Relaxed surfaces of InAlN2 (Pmc21)

Miller indices refer to the conventional cell with roughly a = 3.3 Å, b = 5.8 Å, c = 5.4 Å. A slab's termination, or an adsorbate's site, needn't be the most stable one. Unless it was free, the lattice is the bulk crystal's, which may come from another functional.

A (010) slab (4 Al, 4 In and 8 N atoms), relaxed in r2SCAN:
16
Lattice="3.2937 0 0 0 5.372 0 0 0 23.8504" pbc="T T F"
N 0 4.882 7.261
In 0 2.838 7.394
Al 1.647 5.358 8.027
N 1.647 1.867 8.275
N 1.647 4.55 9.802
Al 1.647 2.679 10.017
N 0 2.155 10.843
In 0 5.34 10.878
In 0 2.654 12.972
N 0 4.841 13.007
Al 1.647 5.365 13.834
N 1.647 1.864 14.048
N 1.647 4.553 15.575
Al 1.647 2.672 15.823
In 0 0.152 16.457
N 0 2.196 16.59

A (010) slab with H added as an adsorbate (8 Al, 1 H, 8 In and 16 N atoms, net moment 1 μB), relaxed in r2SCAN with the first 16 atoms held:
33
Lattice="3.2937 5.372 0 -3.2937 5.372 0 0 0 23.8504" pbc="T T F"
N 0 4.882 6.011
N 0 10.254 6.011
In 0 2.838 6.144
In 0 8.21 6.144
Al -1.647 5.358 6.777
Al 1.647 5.358 6.777
N -1.647 7.239 7.025
N 1.647 7.239 7.025
N -1.647 4.55 8.552
N 1.647 4.55 8.552
Al -1.647 8.051 8.767
Al 1.647 8.051 8.767
N 0 2.155 9.593
In 0 5.34 9.628
N 0 7.527 9.593
In 0 10.712 9.628
In -0.001 2.688 11.702
In -0.001 8.01 11.716
N -0.001 10.194 11.748
N -0.001 4.867 11.771
Al -1.678 5.358 12.612
Al 1.676 5.358 12.612
N -1.668 7.234 12.788
N 1.667 7.234 12.788
N -1.662 4.546 14.331
N 1.661 4.547 14.332
Al -1.629 8.039 14.509
Al 1.627 8.039 14.509
In -0.001 5.527 15.175
N 0 2.116 15.328
N -0.001 7.576 15.315
In -0.001 10.591 15.601
H -0.002 2.406 16.308

A (010) slab (8 Al, 8 In and 16 N atoms), relaxed in r2SCAN with the first 16 atoms held:
32
Lattice="3.2937 5.372 0 -3.2937 5.372 0 0 0 23.8504" pbc="T T F"
N 0 4.882 6.011
N 0 10.254 6.011
In 0 2.838 6.144
In 0 8.21 6.144
Al -1.647 5.358 6.777
Al 1.647 5.358 6.777
N -1.647 7.239 7.025
N 1.647 7.239 7.025
N -1.647 4.55 8.552
N 1.647 4.55 8.552
Al -1.647 8.051 8.767
Al 1.647 8.051 8.767
N 0 2.155 9.593
In 0 5.34 9.628
N 0 7.527 9.593
In 0 10.712 9.628
In -0.001 2.652 11.724
In -0.001 8.024 11.724
N -0.001 4.84 11.756
N -0.001 10.212 11.757
Al -1.648 5.363 12.584
Al 1.646 5.363 12.584
N -1.648 7.234 12.801
N 1.646 7.234 12.802
N -1.647 4.551 14.325
N 1.645 4.552 14.325
Al -1.648 8.044 14.576
Al 1.646 8.044 14.576
In -0.001 0.152 15.202
In -0.001 5.526 15.204
N 0 2.194 15.342
N -0.001 7.57 15.344

A (010) slab (8 Al, 8 In and 16 N atoms), relaxed in HSE06+D4 with the first 16 atoms held:
32
Lattice="3.2937 5.372 0 -3.2937 5.372 0 0 0 23.8504" pbc="T T F"
N 0 4.882 6.011
N 0 10.254 6.011
In 0 2.838 6.144
In 0 8.21 6.144
Al -1.647 5.358 6.777
Al 1.647 5.358 6.777
N -1.647 7.239 7.025
N 1.647 7.239 7.025
N -1.647 4.55 8.552
N 1.647 4.55 8.552
Al -1.647 8.051 8.767
Al 1.647 8.051 8.767
N 0 2.155 9.593
In 0 5.34 9.628
N 0 7.527 9.593
In 0 10.712 9.628
In 0 2.658 11.696
N 0 4.83 11.725
In 0 8.03 11.696
N 0 10.202 11.725
Al -1.647 5.363 12.533
Al 1.647 5.363 12.533
N -1.647 7.232 12.738
N 1.647 7.232 12.738
N -1.647 4.554 14.27
N 1.647 4.554 14.27
Al -1.647 8.046 14.506
Al 1.647 8.046 14.506
In 0 0.163 15.099
In 0 5.535 15.099
N 0 2.191 15.264
N 0 7.563 15.264

A (010) slab with H added as an adsorbate (8 Al, 1 H, 8 In and 16 N atoms, net moment 1 μB), relaxed in HSE06+D4 with the first 16 atoms held:
33
Lattice="3.2937 5.372 0 -3.2937 5.372 0 0 0 23.8504" pbc="T T F"
N 0 4.882 6.011
N 0 10.254 6.011
In 0 2.838 6.144
In 0 8.21 6.144
Al -1.647 5.358 6.777
Al 1.647 5.358 6.777
N -1.647 7.239 7.025
N 1.647 7.239 7.025
N -1.647 4.55 8.552
N 1.647 4.55 8.552
Al -1.647 8.051 8.767
Al 1.647 8.051 8.767
N 0 2.155 9.593
In 0 5.34 9.628
N 0 7.527 9.593
In 0 10.712 9.628
In 0 2.693 11.675
N 0 4.859 11.74
In 0 8.016 11.69
N 0 10.185 11.715
Al -1.679 5.358 12.563
Al 1.678 5.358 12.563
N -1.668 7.233 12.727
N 1.668 7.233 12.727
N -1.66 4.546 14.275
N 1.66 4.546 14.275
Al -1.625 8.04 14.442
Al 1.625 8.039 14.442
In 0 5.531 15.075
N 0 2.112 15.248
N 0 7.565 15.239
In 0 10.604 15.509
H -0.001 2.39 16.23
